Relaxed structures: C2/m AlNbO4(001) on P63mc ZnO(10-10)

3 cells of AlNbO4(001) on 4 of ZnO(10-10), with [110] along [1-210]; the film is strained by +2.1% and −3.4% in the plane and +0.5% along its normal. The learned potential PET-MAD placed the film on the substrate, for up to three pairs of terminations. DFT then relaxed up to 6 Å on each side of the interface, with the rest of the substrate held and the rest of the film rigid, and the same atoms of each slab alone.

The strained slab of C2/m AlNbO4(001) alone (18 Al, 18 Nb and 72 O atoms), relaxed in r2SCAN+rVV10:
108
Lattice="-6.4641 0 0 -3.232 -10.4037 0 0 0 30.24" pbc="T T F"
O -6.88 -9.551 6.658
O -4.163 -8.445 6.746
O -5.802 -6.083 6.658
O -3.085 -4.976 6.745
O -4.725 -2.615 6.658
O -2.008 -1.509 6.745
O -8.552 -7.18 6.818
O -7.475 -3.712 6.818
O -6.398 -0.245 6.818
Al -5.135 -10.047 6.996
Al -4.057 -6.579 6.996
Al -2.98 -3.111 6.996
Nb -8.56 -9.078 7.268
Nb -7.482 -5.61 7.268
Nb -6.405 -2.142 7.268
O -5.196 -10.021 8.797
O -4.119 -6.553 8.797
O -3.041 -3.085 8.797
O -8.447 -9.114 9.06
O -7.369 -5.646 9.06
O -6.292 -2.178 9.06
Nb -5.074 -10.065 10.58
Nb -3.997 -6.597 10.58
Nb -2.919 -3.129 10.58
O -3.969 -8.504 10.797
O -2.892 -5.037 10.797
O -1.815 -1.569 10.797
Al -8.546 -9.081 10.909
Al -7.468 -5.613 10.909
Al -6.391 -2.145 10.909
O -8.376 -7.234 11.136
O -7.299 -3.766 11.136
O -6.221 -0.298 11.136
O -6.788 -9.605 11.177
O -5.711 -6.137 11.177
O -4.634 -2.669 11.177
O -4.893 -10.12 12.87
O -8.682 -9.034 12.905
O -3.815 -6.652 12.87
O -7.604 -5.566 12.905
O -2.738 -3.184 12.87
O -6.527 -2.098 12.905
Al -8.521 -7.182 13.121
Al -7.444 -3.715 13.121
Al -6.366 -0.247 13.121
O -6.629 -7.773 13.29
O -5.552 -4.305 13.29
O -4.475 -0.837 13.29
Nb -6.595 -9.682 13.503
Nb -5.518 -6.214 13.503
Nb -4.441 -2.746 13.503
O -8.671 -7.118 14.951
O -7.594 -3.651 14.951
O -6.517 -0.183 14.951
O -6.453 -9.725 15.291
O -5.375 -6.257 15.291
O -4.298 -2.79 15.291
Nb -8.525 -7.159 16.738
Nb -7.447 -3.691 16.738
Nb -6.37 -0.224 16.738
O -8.497 -9.068 16.951
O -7.42 -5.6 16.951
O -6.342 -2.132 16.951
Al -6.599 -9.658 17.123
Al -5.522 -6.191 17.123
Al -4.445 -2.723 17.123
O -6.442 -7.8 17.336
O -5.365 -4.332 17.336
O -4.287 -0.864 17.336
O -4.842 -10.196 17.373
O -3.765 -6.728 17.373
O -2.687 -3.26 17.373
O -6.749 -9.604 19.101
O -8.336 -7.235 19.073
O -5.672 -6.136 19.101
O -7.258 -3.767 19.073
O -4.595 -2.668 19.101
O -6.181 -0.299 19.073
Al -6.578 -7.757 19.328
Al -5.501 -4.29 19.328
Al -4.424 -0.822 19.328
O -4.689 -8.336 19.446
O -3.612 -4.868 19.446
O -2.534 -1.4 19.446
Nb -4.659 -10.243 19.664
Nb -3.582 -6.775 19.664
Nb -2.505 -3.307 19.664
O -6.68 -7.722 21.182
O -5.603 -4.254 21.182
O -4.525 -0.786 21.182
O -4.537 -10.288 21.447
O -3.46 -6.82 21.447
O -2.382 -3.352 21.447
Nb -6.566 -7.756 22.973
Nb -5.489 -4.288 22.973
Nb -4.412 -0.82 22.973
Al -4.6 -10.258 23.244
Al -3.523 -6.791 23.244
Al -2.446 -3.323 23.244
O -6.573 -9.654 23.422
O -5.495 -6.186 23.422
O -4.418 -2.718 23.422
O -4.496 -8.393 23.499
O -3.418 -4.925 23.499
O -2.341 -1.457 23.499
O -8.246 -7.287 23.587
O -7.169 -3.819 23.587
O -6.092 -0.351 23.587
